Relaxed structures: Cmcm YSi(111) on Fm-3m Cu(111)

2 cells of YSi(111) on 11 of Cu(111), with [11-2] along [2-31]; the film is strained by +0.7% and −3.8% in the plane and +0.9% along its normal. The learned potential PET-MAD placed the film on the substrate, for up to three pairs of terminations. DFT then relaxed up to 6 Å on each side of the interface, with the rest of the substrate held and the rest of the film rigid, and the same atoms of each slab alone.

The interface (66 Cu, 20 Si and 20 Y atoms), relaxed in r2SCAN+rVV10:
106
Lattice="-1.262 6.5574 0 -8.8338 -2.1858 0 0 0 38.4" pbc="T T F"
Cu -7.571 -1.462 7.094
Cu -8.833 0.724 7.094
Cu -6.309 0.724 7.094
Cu -3.785 0.724 7.094
Cu -1.261 0.724 7.094
Cu -7.571 2.909 7.094
Cu -5.047 2.909 7.094
Cu -2.523 2.909 7.094
Cu -6.309 5.095 7.094
Cu -3.785 5.095 7.094
Cu -1.261 5.095 7.094
Cu -8.834 -0.734 9.122
Cu -6.31 -0.734 9.122
Cu -3.786 -0.734 9.122
Cu -7.572 1.452 9.122
Cu -5.048 1.452 9.122
Cu -2.524 1.452 9.122
Cu -8.834 3.638 9.122
Cu -6.31 3.638 9.122
Cu -3.786 3.638 9.122
Cu -1.262 3.638 9.122
Cu -2.524 5.824 9.122
Cu -8.829 -2.184 11.155
Cu -7.567 0.002 11.155
Cu -5.043 0.002 11.155
Cu -2.519 0.002 11.155
Cu -8.829 2.188 11.155
Cu -6.305 2.188 11.155
Cu -3.781 2.188 11.155
Cu -1.257 2.188 11.155
Cu -7.567 4.374 11.155
Cu -5.043 4.374 11.155
Cu -2.519 4.374 11.155
Cu -7.568 -1.452 13.21
Cu -6.296 0.719 13.223
Cu -3.776 0.724 13.229
Cu -1.258 0.735 13.198
Cu -8.83 0.754 13.19
Cu -7.556 2.911 13.203
Cu -5.05 2.897 13.213
Cu -2.518 2.906 13.196
Cu -6.3 5.101 13.224
Cu -3.795 5.102 13.184
Cu -1.256 5.105 13.204
Cu -8.837 -0.652 15.207
Cu -8.796 3.619 15.23
Cu -3.787 3.643 15.197
Cu -2.562 5.824 15.2
Cu -6.305 -0.761 15.293
Cu -3.773 -0.732 15.303
Cu -7.567 1.429 15.258
Cu -5.035 1.422 15.293
Cu -2.489 1.452 15.287
Cu -6.308 3.634 15.267
Cu -1.288 3.643 15.256
Cu -0.022 0.07 17.032
Cu -3.728 2.252 17.236
Cu -6.348 2.131 17.273
Cu -8.855 2.159 17.288
Cu -5.051 4.313 17.298
Cu -2.541 4.472 17.284
Cu -7.548 -0.061 17.401
Cu -5.006 -0.069 17.397
Cu -7.571 4.257 17.44
Cu -2.512 0.052 17.47
Cu -1.233 2.209 17.496
Si -6.288 -0.839 19.335
Si -2.534 3.396 19.32
Y -9.959 3.89 19.567
Y -4.921 1.714 19.651
Y -8.469 0.901 20.047
Y -4.666 5.244 20.041
Si -2.034 1.255 20.258
Si -7.11 3.506 20.25
Si -3.714 1.026 22.13
Si -8.772 3.232 22.103
Y -6.101 -0.725 22.239
Y -2.318 3.632 22.231
Y -0.805 0.648 22.899
Y -5.858 2.839 22.895
Si -8.223 1.049 23.056
Si -4.433 5.411 23.059
Si -1.097 3.03 24.859
Si -6.145 5.216 24.859
Y -3.458 1.249 25.034
Y -8.506 3.435 25.034
Y -7 0.445 25.673
Y -3.215 4.817 25.673
Si -0.528 0.848 25.849
Si -5.576 3.034 25.849
Si -2.23 0.652 27.624
Si -7.278 2.838 27.624
Y -4.606 -1.126 27.798
Y -0.82 3.246 27.798
Y -8.135 -1.931 28.427
Y -4.349 2.441 28.427
Si -6.734 0.668 28.606
Si -2.948 5.04 28.606
Si -8.407 0.437 30.472
Y -1.985 0.903 30.535
Y -7.033 3.089 30.535
Si -4.622 4.808 30.472
Y -5.578 0.049 31.181
Y -1.792 4.42 31.181
Si -7.988 -1.761 31.397
Si -4.202 2.611 31.397

The strained slab of Cmcm YSi(111) alone (20 Si and 20 Y atoms), relaxed in r2SCAN+rVV10:
40
Lattice="-1.262 6.5574 0 -8.8338 -2.1858 0 0 0 25.6" pbc="T T F"
Si -6.207 -0.911 6.731
Si -2.421 3.46 6.731
Y -4.842 1.686 6.948
Y -9.89 3.872 6.948
Y -8.43 0.828 7.612
Y -4.644 5.199 7.612
Si -2.022 1.277 7.659
Si -7.071 3.462 7.659
Si -3.707 1.056 9.54
Si -8.755 3.242 9.54
Y -6.079 -0.72 9.702
Y -2.293 3.652 9.702
Y -0.784 0.662 10.334
Y -5.832 2.848 10.334
Si -8.199 1.064 10.514
Si -4.413 5.435 10.514
Si -1.07 3.041 12.309
Si -6.118 5.227 12.309
Y -3.431 1.26 12.484
Y -8.479 3.446 12.484
Y -6.973 0.456 13.123
Y -3.187 4.828 13.123
Si -0.501 0.859 13.299
Si -5.549 3.045 13.299
Si -2.203 0.663 15.074
Si -7.251 2.849 15.074
Y -4.578 -1.114 15.248
Y -0.792 3.257 15.248
Y -8.108 -1.919 15.877
Y -4.322 2.452 15.877
Si -6.707 0.68 16.056
Si -2.921 5.051 16.056
Si -8.38 0.448 17.922
Si -4.594 4.82 17.922
Y -1.957 0.914 17.985
Y -7.005 3.1 17.985
Y -5.551 0.06 18.632
Y -1.765 4.432 18.632
Si -7.961 -1.749 18.847
Si -4.175 2.622 18.847
